Relaxed structures from a DFT study of an adlayer of CH on Si-terminated NbSi2(10-12)

They can include metastable forms and reference structures, such as a clean host or a free molecule. Learned potentials proposed many of the starting structures, and made any amorphous part.

A slab (C9H9Nb27Si60), relaxed in rev-vdW-DF2 with the first 45 atoms held:
105
Lattice="14.3393 0 0 -4.658 10.7008 0 0 0 22.5" pbc="T T F"
Si 10.837 1.617 6
Si 6.56 2.243 6.037
Si -0.275 5.184 6
Si 9.787 5.81 6.037
Si 2.952 8.751 6
Si -1.325 9.377 6.037
Si 13.782 0.504 6.487
Si 2.67 4.071 6.487
Si 5.897 7.638 6.487
Nb 8.364 0.541 6.881
Si 4.105 1.081 6.863
Nb 11.592 4.108 6.881
Si 7.332 4.648 6.863
Nb 0.479 7.674 6.881
Si 10.559 8.215 6.863
Nb 0.284 2.986 7.313
Nb 3.511 6.553 7.313
Nb 6.738 10.12 7.313
Nb 1.702 0.082 7.744
Nb 4.929 3.648 7.744
Nb 8.156 7.215 7.744
Si 9.119 3.031 7.763
Si -1.993 6.598 7.763
Si 1.234 10.165 7.763
Si 12.238 1.901 8.138
Si 1.126 5.468 8.138
Si 4.353 9.035 8.138
Si 6.803 2.023 8.588
Si 2.526 2.649 8.626
Si 10.03 5.59 8.588
Si 5.753 6.216 8.626
Si -1.082 9.157 8.588
Si 8.981 9.783 8.626
Si 9.748 0.911 9.076
Si -1.364 4.478 9.076
Si 1.863 8.045 9.076
Nb 4.331 0.947 9.47
Si 0.071 1.487 9.451
Nb 7.558 4.514 9.47
Si 3.298 5.054 9.451
Nb 10.785 8.081 9.47
Si 6.525 8.621 9.451
Nb 10.589 3.393 9.901
Nb -0.523 6.96 9.901
Nb 2.704 10.526 9.901
Si 5.073 3.45 10.285
Si 8.3 7.017 10.285
Si -2.812 10.584 10.285
Nb 12 0.495 10.359
Nb 0.888 4.062 10.359
Nb 4.115 7.629 10.359
Si 8.235 2.286 10.725
Si 11.462 5.853 10.725
Si 0.349 9.42 10.725
Si 2.792 2.474 11.234
Si 12.845 3.068 11.243
Si 6.019 6.041 11.234
Si 1.733 6.635 11.243
Si 9.247 9.608 11.234
Si 4.96 10.202 11.243
Si 5.748 1.373 11.662
Si 8.975 4.94 11.662
Si -2.137 8.507 11.662
Nb 0.357 1.395 12.034
Si 10.408 1.853 12.012
Nb 3.584 4.962 12.034
Si -0.704 5.42 12.012
Nb 6.811 8.529 12.034
Si 2.523 8.987 12.012
Nb 3.37 0.231 12.322
Nb 6.597 3.798 12.323
Nb 9.823 7.365 12.323
Nb 8.024 0.906 12.932
Nb 11.25 4.472 12.932
Nb 0.138 8.039 12.932
Si 12.477 0.44 12.969
Si 1.365 4.006 12.968
Si 4.592 7.574 12.968
Si 4.262 2.737 13.307
Si 7.489 6.304 13.307
Si -3.623 9.871 13.307
Si 5.441 0.168 13.716
Si 8.668 3.735 13.716
Si -2.444 7.302 13.716
C 9.904 2.384 13.756
Si 13.062 2.703 13.757
C -1.209 5.95 13.756
Si 1.95 6.27 13.757
C 2.019 9.518 13.756
Si 5.177 9.836 13.757
C 0.554 2.72 13.962
C 3.782 6.287 13.962
C 7.009 9.854 13.962
C 4.101 1.241 14.392
C 7.328 4.808 14.392
C 10.555 8.375 14.392
H 10.422 1.969 14.622
H -0.69 5.536 14.622
H 2.537 9.103 14.622
H 1 2.376 14.902
H 4.227 5.943 14.902
H 7.454 9.508 14.902
H 3.598 1.159 15.359
H 6.825 4.726 15.359
H 10.052 8.293 15.359

A slab (C9H9Nb27Si60), relaxed in rev-vdW-DF2 with the first 45 atoms held:
105
Lattice="14.3393 0 0 -4.658 10.7008 0 0 0 22.5" pbc="T T F"
Si 10.837 1.617 6
Si 6.56 2.243 6.037
Si -0.275 5.184 6
Si 9.787 5.81 6.037
Si 2.952 8.751 6
Si -1.325 9.377 6.037
Si 13.782 0.504 6.487
Si 2.67 4.071 6.487
Si 5.897 7.638 6.487
Nb 8.364 0.541 6.881
Si 4.105 1.081 6.863
Nb 11.592 4.108 6.881
Si 7.332 4.648 6.863
Nb 0.479 7.674 6.881
Si 10.559 8.215 6.863
Nb 0.284 2.986 7.313
Nb 3.511 6.553 7.313
Nb 6.738 10.12 7.313
Nb 1.702 0.082 7.744
Nb 4.929 3.648 7.744
Nb 8.156 7.215 7.744
Si 9.119 3.031 7.763
Si -1.993 6.598 7.763
Si 1.234 10.165 7.763
Si 12.238 1.901 8.138
Si 1.126 5.468 8.138
Si 4.353 9.035 8.138
Si 6.803 2.023 8.588
Si 2.526 2.649 8.626
Si 10.03 5.59 8.588
Si 5.753 6.216 8.626
Si -1.082 9.157 8.588
Si 8.981 9.783 8.626
Si 9.748 0.911 9.076
Si -1.364 4.478 9.076
Si 1.863 8.045 9.076
Nb 4.331 0.947 9.47
Si 0.071 1.487 9.451
Nb 7.558 4.514 9.47
Si 3.298 5.054 9.451
Nb 10.785 8.081 9.47
Si 6.525 8.621 9.451
Nb 10.589 3.393 9.901
Nb -0.523 6.96 9.901
Nb 2.704 10.526 9.901
Si 5.061 3.441 10.284
Nb 0.889 4.046 10.324
Si 8.28 7.007 10.294
Nb 4.108 7.641 10.337
Nb 12.005 0.505 10.355
Si -2.78 10.574 10.352
Si 8.204 2.314 10.695
Si 11.443 5.862 10.71
Si 0.305 9.431 10.737
Si 12.87 3.023 11.131
Si 4.979 10.17 11.124
Si 2.784 2.421 11.241
Si 5.988 6.032 11.229
Si 1.736 6.624 11.175
Si 9.223 9.59 11.251
Si 5.701 1.375 11.678
Si 8.908 4.921 11.701
Si -2.197 8.439 11.67
Nb 3.531 4.988 12.002
Nb 6.762 8.503 12.03
Nb 0.352 1.368 12.051
Si -0.73 5.399 12.085
Si 2.456 9.046 12.12
Si 10.369 1.893 12.174
Nb 6.558 3.795 12.365
Nb 9.796 7.345 12.394
Nb 3.451 0.174 12.546
Nb 7.955 0.96 12.88
Si 1.336 4.061 12.937
Nb 11.177 4.454 12.861
Nb 0.019 7.984 12.906
Si 4.483 7.727 13.013
Si 12.432 0.598 13.056
Si 4.146 2.929 13.299
Si 7.412 6.268 13.318
Si -3.621 9.801 13.327
Si 5.212 10.113 13.533
Si -1.195 3.071 13.568
Si 1.891 6.365 13.681
Si -2.396 6.966 13.74
C 11.474 2.262 13.778
Si 8.682 3.547 13.778
C 3.479 9.439 13.757
C 3.721 6.327 13.906
C 6.971 9.883 13.931
C 0.543 2.774 13.971
C 0.272 9.654 13.987
Si 5.631 0.639 14.153
C 7.247 4.731 14.316
C 10.618 8.246 14.328
C 4.004 1.526 14.412
H 10.936 2.063 14.71
H 2.956 9.201 14.688
H 4.154 5.924 14.828
H -0.134 9.037 14.85
H 7.315 9.491 14.894
H 0.908 2.49 14.962
H 3.415 1.407 15.327
H 6.795 4.64 15.31
H 10.158 8.159 15.319

A slab (C9H9Nb27Si60), relaxed in rev-vdW-DF2 with the first 45 atoms held:
105
Lattice="14.3393 0 0 -4.658 10.7008 0 0 0 22.5" pbc="T T F"
Si 10.837 1.617 6
Si 6.56 2.243 6.037
Si -0.275 5.184 6
Si 9.787 5.81 6.037
Si 2.952 8.751 6
Si -1.325 9.377 6.037
Si 13.782 0.504 6.487
Si 2.67 4.071 6.487
Si 5.897 7.638 6.487
Nb 8.364 0.541 6.881
Si 4.105 1.081 6.863
Nb 11.592 4.108 6.881
Si 7.332 4.648 6.863
Nb 0.479 7.674 6.881
Si 10.559 8.215 6.863
Nb 0.284 2.986 7.313
Nb 3.511 6.553 7.313
Nb 6.738 10.12 7.313
Nb 1.702 0.082 7.744
Nb 4.929 3.648 7.744
Nb 8.156 7.215 7.744
Si 9.119 3.031 7.763
Si -1.993 6.598 7.763
Si 1.234 10.165 7.763
Si 12.238 1.901 8.138
Si 1.126 5.468 8.138
Si 4.353 9.035 8.138
Si 6.803 2.023 8.588
Si 2.526 2.649 8.626
Si 10.03 5.59 8.588
Si 5.753 6.216 8.626
Si -1.082 9.157 8.588
Si 8.981 9.783 8.626
Si 9.748 0.911 9.076
Si -1.364 4.478 9.076
Si 1.863 8.045 9.076
Nb 4.331 0.947 9.47
Si 0.071 1.487 9.451
Nb 7.558 4.514 9.47
Si 3.298 5.054 9.451
Nb 10.785 8.081 9.47
Si 6.525 8.621 9.451
Nb 10.589 3.393 9.901
Nb -0.523 6.96 9.901
Nb 2.704 10.526 9.901
Nb 11.994 0.488 10.312
Si 5.09 3.426 10.34
Nb 0.882 4.055 10.313
Si 8.317 6.993 10.34
Nb 4.109 7.622 10.313
Si -2.795 10.56 10.34
Si 8.201 2.275 10.697
Si 11.428 5.842 10.697
Si 0.316 9.409 10.698
Si 2.788 2.463 11.21
Si 12.874 3.013 11.157
Si 6.015 6.03 11.21
Si 1.761 6.58 11.157
Si 9.242 9.597 11.209
Si 4.989 10.146 11.157
Si 5.679 1.274 11.675
Si 8.906 4.841 11.674
Si -2.206 8.408 11.675
Nb 0.376 1.374 12.135
Si 10.335 1.944 12.077
Nb 3.603 4.941 12.135
Si -0.778 5.511 12.076
Nb 6.83 8.508 12.135
Si 2.449 9.078 12.076
Nb 3.34 0.154 12.487
Nb 6.567 3.721 12.487
Nb 9.793 7.288 12.487
Si 12.319 0.579 12.897
Nb 7.928 0.899 12.877
Si 1.207 4.146 12.898
Nb 11.155 4.466 12.878
Si 4.434 7.713 12.897
Nb 0.043 8.033 12.878
Si 4.093 2.455 13.344
Si 7.321 6.022 13.344
Si -3.792 9.589 13.343
Si 12.962 2.804 13.688
Si 1.849 6.371 13.688
Si 5.077 9.938 13.688
C 1.652 0.418 13.841
Si 9.054 3.315 13.797
C 4.878 3.985 13.841
Si -2.06 6.884 13.797
C 8.105 7.552 13.841
Si 1.169 10.45 13.797
C 0.439 2.883 13.938
C 3.667 6.451 13.938
C 6.894 10.018 13.938
C 7.529 2.494 14.27
C 10.756 6.062 14.27
C -0.355 9.629 14.271
H 1.655 0.778 14.873
H 0.839 2.678 14.936
H 4.883 4.346 14.872
H 4.066 6.245 14.936
H 8.11 7.913 14.872
H 7.294 9.812 14.936
H 7.042 2.552 15.246
H 10.269 6.119 15.247
H -0.842 9.687 15.248

A slab (C12H12Nb27Si60), relaxed in rev-vdW-DF2 with the first 45 atoms held:
111
Lattice="14.3393 0 0 -4.658 10.7008 0 0 0 22.5" pbc="T T F"
Si 10.837 1.617 6
Si 6.56 2.243 6.037
Si -0.275 5.184 6
Si 9.787 5.81 6.037
Si 2.952 8.751 6
Si -1.325 9.377 6.037
Si 13.782 0.504 6.487
Si 2.67 4.071 6.487
Si 5.897 7.638 6.487
Nb 8.364 0.541 6.881
Si 4.105 1.081 6.863
Nb 11.592 4.108 6.881
Si 7.332 4.648 6.863
Nb 0.479 7.674 6.881
Si 10.559 8.215 6.863
Nb 0.284 2.986 7.313
Nb 3.511 6.553 7.313
Nb 6.738 10.12 7.313
Nb 1.702 0.082 7.744
Nb 4.929 3.648 7.744
Nb 8.156 7.215 7.744
Si 9.119 3.031 7.763
Si -1.993 6.598 7.763
Si 1.234 10.165 7.763
Si 12.238 1.901 8.138
Si 1.126 5.468 8.138
Si 4.353 9.035 8.138
Si 6.803 2.023 8.588
Si 2.526 2.649 8.626
Si 10.03 5.59 8.588
Si 5.753 6.216 8.626
Si -1.082 9.157 8.588
Si 8.981 9.783 8.626
Si 9.748 0.911 9.076
Si -1.364 4.478 9.076
Si 1.863 8.045 9.076
Nb 4.331 0.947 9.47
Si 0.071 1.487 9.451
Nb 7.558 4.514 9.47
Si 3.298 5.054 9.451
Nb 10.785 8.081 9.47
Si 6.525 8.621 9.451
Nb 10.589 3.393 9.901
Nb -0.523 6.96 9.901
Nb 2.704 10.526 9.901
Nb 11.993 0.484 10.33
Si 5.093 3.445 10.325
Nb 0.881 4.051 10.33
Si 8.32 7.012 10.325
Nb 4.108 7.618 10.33
Si -2.793 10.579 10.325
Si 8.164 2.324 10.758
Si 11.392 5.891 10.758
Si 0.279 9.458 10.758
Si 12.857 2.997 11.092
Si 1.745 6.564 11.092
Si 4.972 10.131 11.092
Si 2.773 2.429 11.216
Si 6 5.996 11.216
Si 9.227 9.563 11.216
Si 5.641 1.36 11.694
Si 8.868 4.927 11.694
Si -2.244 8.494 11.694
Nb 0.309 1.382 12.003
Nb 3.536 4.949 12.003
Nb 6.764 8.516 12.003
Si 10.354 1.814 12.073
Si -0.759 5.381 12.073
Si 2.469 8.948 12.074
Nb 3.37 0.197 12.511
Nb 6.597 3.764 12.511
Nb 9.824 7.331 12.511
Nb 7.87 0.816 12.88
Nb 11.098 4.383 12.88
Nb -0.014 7.95 12.88
Si 12.408 0.558 13.014
Si 1.296 4.125 13.014
Si 4.523 7.692 13.014
Si 4.119 2.878 13.293
Si 7.346 6.445 13.293
Si -3.767 10.012 13.293
Si -1.25 2.955 13.527
Si 1.977 6.522 13.527
Si 5.204 10.089 13.527
C 11.381 2.209 13.73
C 0.27 5.776 13.73
C 3.496 9.343 13.73
C 0.508 2.735 13.928
C 3.735 6.302 13.928
C 6.962 9.869 13.928
Si 5.512 0.437 14.08
Si 8.739 4.004 14.08
Si -2.373 7.571 14.08
C 7.84 2.415 14.174
C 11.068 5.982 14.174
C -0.045 9.549 14.174
C 4.052 1.534 14.461
C 7.28 5.101 14.461
C 10.507 8.668 14.461
H 10.838 1.988 14.654
H -0.274 5.555 14.654
H 2.953 9.121 14.654
H 0.86 2.349 14.888
H 4.088 5.916 14.888
H 7.315 9.483 14.888
H 7.281 2.39 15.127
H 10.509 5.956 15.127
H -0.604 9.524 15.127
H 3.486 1.434 15.392
H 6.713 5.001 15.393
H 9.94 8.568 15.393

A slab (C12H12Nb27Si60), relaxed in rev-vdW-DF2 with the first 45 atoms held:
111
Lattice="14.3393 0 0 -4.658 10.7008 0 0 0 22.5" pbc="T T F"
Si 10.837 1.617 6
Si 6.56 2.243 6.037
Si -0.275 5.184 6
Si 9.787 5.81 6.037
Si 2.952 8.751 6
Si -1.325 9.377 6.037
Si 13.782 0.504 6.487
Si 2.67 4.071 6.487
Si 5.897 7.638 6.487
Nb 8.364 0.541 6.881
Si 4.105 1.081 6.863
Nb 11.592 4.108 6.881
Si 7.332 4.648 6.863
Nb 0.479 7.674 6.881
Si 10.559 8.215 6.863
Nb 0.284 2.986 7.313
Nb 3.511 6.553 7.313
Nb 6.738 10.12 7.313
Nb 1.702 0.082 7.744
Nb 4.929 3.648 7.744
Nb 8.156 7.215 7.744
Si 9.119 3.031 7.763
Si -1.993 6.598 7.763
Si 1.234 10.165 7.763
Si 12.238 1.901 8.138
Si 1.126 5.468 8.138
Si 4.353 9.035 8.138
Si 6.803 2.023 8.588
Si 2.526 2.649 8.626
Si 10.03 5.59 8.588
Si 5.753 6.216 8.626
Si -1.082 9.157 8.588
Si 8.981 9.783 8.626
Si 9.748 0.911 9.076
Si -1.364 4.478 9.076
Si 1.863 8.045 9.076
Nb 4.331 0.947 9.47
Si 0.071 1.487 9.451
Nb 7.558 4.514 9.47
Si 3.298 5.054 9.451
Nb 10.785 8.081 9.47
Si 6.525 8.621 9.451
Nb 10.589 3.393 9.901
Nb -0.523 6.96 9.901
Nb 2.704 10.526 9.901
Nb 12.015 0.515 10.318
Si 5.102 3.474 10.339
Si 8.333 6.969 10.334
Nb 4.117 7.626 10.334
Si -2.828 10.556 10.308
Nb 0.864 4.073 10.387
Si 8.219 2.279 10.745
Si 11.463 5.87 10.711
Si 0.328 9.427 10.724
Si 9.211 9.511 11.138
Si 2.738 2.465 11.244
Si 12.808 3.04 11.246
Si 1.718 6.54 11.247
Si 5.001 10.173 11.177
Si 6.009 5.975 11.255
Si -2.107 8.415 11.543
Si 5.731 1.321 11.607
Si 8.945 4.866 11.621
Si 2.499 8.959 11.975
Nb 0.304 1.267 12.055
Si 10.379 1.967 12.147
Nb 3.585 4.95 12.13
Nb 6.864 8.469 12.073
Si -0.771 5.508 12.273
Nb 3.31 0.174 12.453
Nb 6.699 3.682 12.536
Nb 9.797 7.329 12.487
Si 12.127 0.346 12.866
Nb 7.976 0.779 12.861
Nb 11.177 4.506 12.925
Si 4.59 7.626 12.867
Nb 0.122 8.114 12.925
Si 0.676 3.621 13.097
Si 4.248 2.706 13.234
Si -3.434 9.688 13.311
Si 7.292 5.992 13.465
Si 5.533 0.21 13.73
C 2.024 9.484 13.742
Si 5.485 9.945 13.704
Si 1.909 6.268 13.812
Si -2.136 7.421 13.816
C 8.066 7.599 13.804
C 2.116 4.397 13.918
C 13.329 1.172 14.001
C -0.919 4.322 13.969
C 3.753 6.523 13.975
C 7.676 2.638 14.162
C 10.902 6.268 14.222
C -1.689 9.283 14.152
Si 12.472 2.769 14.307
C 4.215 1.278 14.407
Si 9.416 2.158 14.565
H 2.558 9.074 14.603
H -0.758 5.021 14.805
H 8.085 7.983 14.832
C 9.264 0.321 14.855
H 13.632 0.606 14.892
H 2.483 4.067 14.9
H 4.21 6.154 14.902
H 6.98 2.675 15.024
C 10.83 3.252 14.954
H 10.441 6.207 15.218
H -1.474 9.598 15.185
H 3.696 1.185 15.364
H 3.995 10.625 15.675
H 10.766 3.904 15.837

A slab (C12H12Nb27Si60), relaxed in rev-vdW-DF2 with the first 45 atoms held:
111
Lattice="14.3393 0 0 -4.658 10.7008 0 0 0 22.5" pbc="T T F"
Si 10.837 1.617 6
Si 6.56 2.243 6.037
Si -0.275 5.184 6
Si 9.787 5.81 6.037
Si 2.952 8.751 6
Si -1.325 9.377 6.037
Si 13.782 0.504 6.487
Si 2.67 4.071 6.487
Si 5.897 7.638 6.487
Nb 8.364 0.541 6.881
Si 4.105 1.081 6.863
Nb 11.592 4.108 6.881
Si 7.332 4.648 6.863
Nb 0.479 7.674 6.881
Si 10.559 8.215 6.863
Nb 0.284 2.986 7.313
Nb 3.511 6.553 7.313
Nb 6.738 10.12 7.313
Nb 1.702 0.082 7.744
Nb 4.929 3.648 7.744
Nb 8.156 7.215 7.744
Si 9.119 3.031 7.763
Si -1.993 6.598 7.763
Si 1.234 10.165 7.763
Si 12.238 1.901 8.138
Si 1.126 5.468 8.138
Si 4.353 9.035 8.138
Si 6.803 2.023 8.588
Si 2.526 2.649 8.626
Si 10.03 5.59 8.588
Si 5.753 6.216 8.626
Si -1.082 9.157 8.588
Si 8.981 9.783 8.626
Si 9.748 0.911 9.076
Si -1.364 4.478 9.076
Si 1.863 8.045 9.076
Nb 4.331 0.947 9.47
Si 0.071 1.487 9.451
Nb 7.558 4.514 9.47
Si 3.298 5.054 9.451
Nb 10.785 8.081 9.47
Si 6.525 8.621 9.451
Nb 10.589 3.393 9.901
Nb -0.523 6.96 9.901
Nb 2.704 10.526 9.901
Nb 12 0.489 10.329
Nb 0.875 4.076 10.334
Si 8.331 7.014 10.329
Nb 4.118 7.617 10.333
Si -2.825 10.565 10.292
Si 5.092 3.439 10.352
Si 8.188 2.293 10.731
Si 0.283 9.438 10.711
Si 11.4 5.891 10.751
Si 12.864 3.017 11.096
Si 1.783 6.552 11.081
Si 4.985 10.118 11.072
Si 2.764 2.474 11.176
Si 6.024 6.01 11.188
Si 9.239 9.563 11.232
Si 5.626 1.348 11.685
Si 8.883 4.915 11.699
Si -2.227 8.453 11.665
Nb 0.32 1.387 11.994
Nb 6.789 8.523 11.999
Si 10.372 1.822 12.079
Nb 3.582 4.907 12.123
Si -0.753 5.458 12.108
Si 2.436 9.005 12.155
Nb 3.314 0.2 12.403
Nb 9.845 7.316 12.531
Nb 6.553 3.774 12.572
Nb 7.868 0.82 12.888
Nb 11.126 4.383 12.868
Nb -0.006 8.078 12.915
Si 12.447 0.574 13.01
Si 1.274 4.166 13.009
Si 4.538 7.726 12.998
Si 7.364 6.461 13.282
Si -3.714 10.038 13.31
Si 3.841 2.462 13.412
Si -1.233 2.957 13.515
Si 1.956 6.569 13.502
Si 5.27 10.147 13.507
C 11.399 2.223 13.735
Si 0.938 10.529 13.707
C 4.863 3.877 13.844
C 0.26 5.845 13.758
C 3.618 9.367 13.758
C 0.52 2.76 13.922
C 3.7 6.387 13.937
C 7.009 9.882 13.92
Si 8.773 3.987 14.061
C 11.131 6.013 14.147
Si -2.343 7.621 14.103
C 7.87 2.416 14.184
C -0.661 9.743 14.198
C 10.495 8.667 14.439
C 7.415 5.167 14.5
H 10.861 1.997 14.661
H -0.261 5.605 14.691
H 3.114 9.153 14.707
H 0.878 2.381 14.883
H 4.82 4.268 14.865
H 4 6.085 14.943
H 7.348 9.499 14.887
H 7.287 2.297 15.114
H 10.51 5.96 15.061
H -1.053 9.86 15.215
H 9.882 8.538 15.336
H 6.87 5.097 15.446

A slab (C12H12Nb27Si60), relaxed in rev-vdW-DF2 with the first 45 atoms held:
111
Lattice="14.3393 0 0 -4.658 10.7008 0 0 0 22.5" pbc="T T F"
Si 10.837 1.617 6
Si 6.56 2.243 6.037
Si -0.275 5.184 6
Si 9.787 5.81 6.037
Si 2.952 8.751 6
Si -1.325 9.377 6.037
Si 13.782 0.504 6.487
Si 2.67 4.071 6.487
Si 5.897 7.638 6.487
Nb 8.364 0.541 6.881
Si 4.105 1.081 6.863
Nb 11.592 4.108 6.881
Si 7.332 4.648 6.863
Nb 0.479 7.674 6.881
Si 10.559 8.215 6.863
Nb 0.284 2.986 7.313
Nb 3.511 6.553 7.313
Nb 6.738 10.12 7.313
Nb 1.702 0.082 7.744
Nb 4.929 3.648 7.744
Nb 8.156 7.215 7.744
Si 9.119 3.031 7.763
Si -1.993 6.598 7.763
Si 1.234 10.165 7.763
Si 12.238 1.901 8.138
Si 1.126 5.468 8.138
Si 4.353 9.035 8.138
Si 6.803 2.023 8.588
Si 2.526 2.649 8.626
Si 10.03 5.59 8.588
Si 5.753 6.216 8.626
Si -1.082 9.157 8.588
Si 8.981 9.783 8.626
Si 9.748 0.911 9.076
Si -1.364 4.478 9.076
Si 1.863 8.045 9.076
Nb 4.331 0.947 9.47
Si 0.071 1.487 9.451
Nb 7.558 4.514 9.47
Si 3.298 5.054 9.451
Nb 10.785 8.081 9.47
Si 6.525 8.621 9.451
Nb 10.589 3.393 9.901
Nb -0.523 6.96 9.901
Nb 2.704 10.526 9.901
Nb 12.005 0.485 10.346
Si 5.045 3.45 10.283
Nb 0.879 4.064 10.339
Si 8.309 7 10.326
Nb 4.109 7.636 10.341
Si -2.781 10.584 10.362
Si 8.197 2.312 10.685
Si 11.405 5.863 10.735
Si 0.324 9.421 10.697
Si 12.89 2.976 11.09
Si 1.732 6.597 11.087
Si 4.988 10.145 11.116
Si 2.809 2.474 11.193
Si 5.986 6.025 11.226
Si 9.246 9.541 11.191
Si 5.707 1.391 11.661
Si 8.887 4.882 11.681
Si -2.229 8.474 11.688
Nb 3.51 4.994 11.995
Nb 6.773 8.47 12.042
Nb 0.367 1.358 12.102
Si 10.353 1.816 12.124
Si -0.776 5.413 12.085
Si 2.467 9.052 12.132
Nb 6.553 3.785 12.335
Nb 9.826 7.274 12.491
Nb 3.399 0.249 12.574
Nb 7.96 0.925 12.844
Nb 11.109 4.373 12.864
Nb -0.023 8.047 12.912
Si 12.412 0.538 13.021
Si 1.283 4.194 12.996
Si 4.506 7.722 13.025
Si 4.16 2.974 13.303
Si 7.422 6.22 13.33
Si -4.218 9.845 13.431
Si -1.243 2.993 13.516
Si 1.957 6.559 13.501
Si 5.226 10.097 13.527
C 1.724 0.413 13.745
C 11.447 2.175 13.744
C 0.23 5.875 13.731
Si 8.614 3.424 13.761
C 3.503 9.442 13.768
C 0.49 2.843 13.945
C 3.703 6.348 13.939
C 6.973 9.838 13.942
C 11.265 5.993 14.012
C 0.253 9.727 14.02
Si 5.682 0.689 14.071
Si -2.444 7.688 14.146
C 7.275 4.68 14.33
C 4.149 1.64 14.485
C 10.185 8.42 14.494
H 10.907 1.987 14.677
H -0.287 5.626 14.663
H 2.983 9.21 14.702
H 1.658 0.719 14.798
H 0.83 2.528 14.933
H 10.747 5.496 14.878
H 4.046 5.959 14.902
H 7.313 9.481 14.919
H -0.093 9.335 15.007
H 6.795 4.592 15.311
H 3.594 1.515 15.416
H 9.653 8.16 15.412

A slab (C15H15Nb27Si60), relaxed in rev-vdW-DF2 with the first 45 atoms held:
117
Lattice="14.3393 0 0 -4.658 10.7008 0 0 0 22.5" pbc="T T F"
Si 10.837 1.617 6
Si 6.56 2.243 6.037
Si -0.275 5.184 6
Si 9.787 5.81 6.037
Si 2.952 8.751 6
Si -1.325 9.377 6.037
Si 13.782 0.504 6.487
Si 2.67 4.071 6.487
Si 5.897 7.638 6.487
Nb 8.364 0.541 6.881
Si 4.105 1.081 6.863
Nb 11.592 4.108 6.881
Si 7.332 4.648 6.863
Nb 0.479 7.674 6.881
Si 10.559 8.215 6.863
Nb 0.284 2.986 7.313
Nb 3.511 6.553 7.313
Nb 6.738 10.12 7.313
Nb 1.702 0.082 7.744
Nb 4.929 3.648 7.744
Nb 8.156 7.215 7.744
Si 9.119 3.031 7.763
Si -1.993 6.598 7.763
Si 1.234 10.165 7.763
Si 12.238 1.901 8.138
Si 1.126 5.468 8.138
Si 4.353 9.035 8.138
Si 6.803 2.023 8.588
Si 2.526 2.649 8.626
Si 10.03 5.59 8.588
Si 5.753 6.216 8.626
Si -1.082 9.157 8.588
Si 8.981 9.783 8.626
Si 9.748 0.911 9.076
Si -1.364 4.478 9.076
Si 1.863 8.045 9.076
Nb 4.331 0.947 9.47
Si 0.071 1.487 9.451
Nb 7.558 4.514 9.47
Si 3.298 5.054 9.451
Nb 10.785 8.081 9.47
Si 6.525 8.621 9.451
Nb 10.589 3.393 9.901
Nb -0.523 6.96 9.901
Nb 2.704 10.526 9.901
Si 5.073 3.447 10.332
Nb 0.882 4.047 10.312
Nb 4.091 7.604 10.323
Si -2.795 10.541 10.32
Nb 11.998 0.493 10.39
Si 8.338 6.982 10.356
Si 8.202 2.284 10.708
Si 11.444 5.809 10.712
Si 0.317 9.461 10.685
Si 2.794 2.431 11.203
Si 6.061 6.036 11.242
Si 9.278 9.561 11.169
Si 4.998 10.123 11.173
Si 12.826 3.011 11.275
Si 1.72 6.566 11.318
Si 5.761 1.315 11.643
Si 8.971 4.838 11.612
Si -2.106 8.483 11.602
Si 10.316 1.913 12.006
Si -0.743 5.478 12.019
Si 2.377 9.026 11.99
Nb 0.376 1.282 12.106
Nb 6.854 8.449 12.143
Nb 3.589 4.906 12.198
Nb 3.356 0.215 12.432
Nb 6.57 3.802 12.432
Nb 9.936 7.29 12.472
Si 0.94 3.736 12.8
Si 4.444 7.578 12.829
Nb 0.125 8.034 12.824
Nb 8.016 0.824 12.856
Si 12.192 0.356 12.952
Nb 11.161 4.489 12.958
Si 4.339 2.442 13.285
Si 7.773 5.853 13.439
Si -3.626 9.493 13.368
C 8.184 7.565 13.749
Si 5.03 9.734 13.659
C 1.656 0.423 13.763
C 9.941 2.511 13.768
Si -1.065 2.959 13.807
C 4.91 4.086 13.752
C 1.826 9.516 13.77
C 13.351 1.199 14.032
C 2.062 4.426 13.98
Si 1.807 6.222 14.031
C 11.296 6.467 14.013
C 6.776 9.794 14.003
C 3.589 6.66 14.096
C 4.252 0.982 14.415
Si 8.222 2.87 14.442
Si -1.272 6.013 14.37
Si 5.99 0.459 14.456
H 10.533 1.947 14.509
H 2.476 8.978 14.48
C 7.499 4.504 14.611
H 1.633 0.833 14.778
H 4.865 4.342 14.815
C 0.271 7.005 14.789
H 8.227 7.925 14.78
H 2.407 3.93 14.893
C -1.646 4.269 14.872
H 13.63 0.716 14.973
H 4.143 6.378 15.001
H 10.714 6.42 14.961
H 7.213 9.65 14.995
C 7.503 1.296 15.102
H 3.693 1.018 15.358
H 6.796 4.653 15.438
H 0.422 7.598 15.703
H 8.126 0.702 15.785
H 12.208 4.058 15.835
